Relaxed surfaces of NV4C2Au2 (P-3m1)

Miller indices refer to the conventional cell with roughly a = 2.9 Å, c = 13.8 Å. A slab's termination, or an adsorbate's site, needn't be the most stable one. Unless it was free, the lattice is the bulk crystal's, which may come from another functional.

A (0001) slab (4 Au, 4 C, 2 N and 8 V atoms), relaxed in r2SCAN:
18
Lattice="2.9319 0 0 0 5.0821 0 0 0 25.8738" pbc="T T F"
Au 1.466 0.852 7.289
Au 0 3.393 7.289
V 0 0.003 9.506
V 1.466 2.544 9.506
C 0 1.696 10.498
C 1.466 4.237 10.498
V 1.466 0.849 11.69
V 0 3.39 11.69
N 0 0.006 12.937
N 1.466 2.547 12.937
V 0 1.704 14.184
V 1.466 4.245 14.184
C 1.466 0.857 15.376
C 0 3.398 15.376
V 0 0.009 16.367
V 1.466 2.55 16.367
Au 0 1.701 18.585
Au 1.466 4.242 18.585
